Relaxed crystal structures

AgAuO2 (P21/c), relaxed in r2SCAN:
{"group": "P2_1/c", "cell": {"a": 5.663, "b": 3.852, "c": 5.478, "beta": 104.6}, "sites": [["Ag", "2a", 0, 0, 0], ["Au", "2d", 0.5, 0, 0.5], ["O", "4e", 0.3021, 0.2062, 0.7202]]}
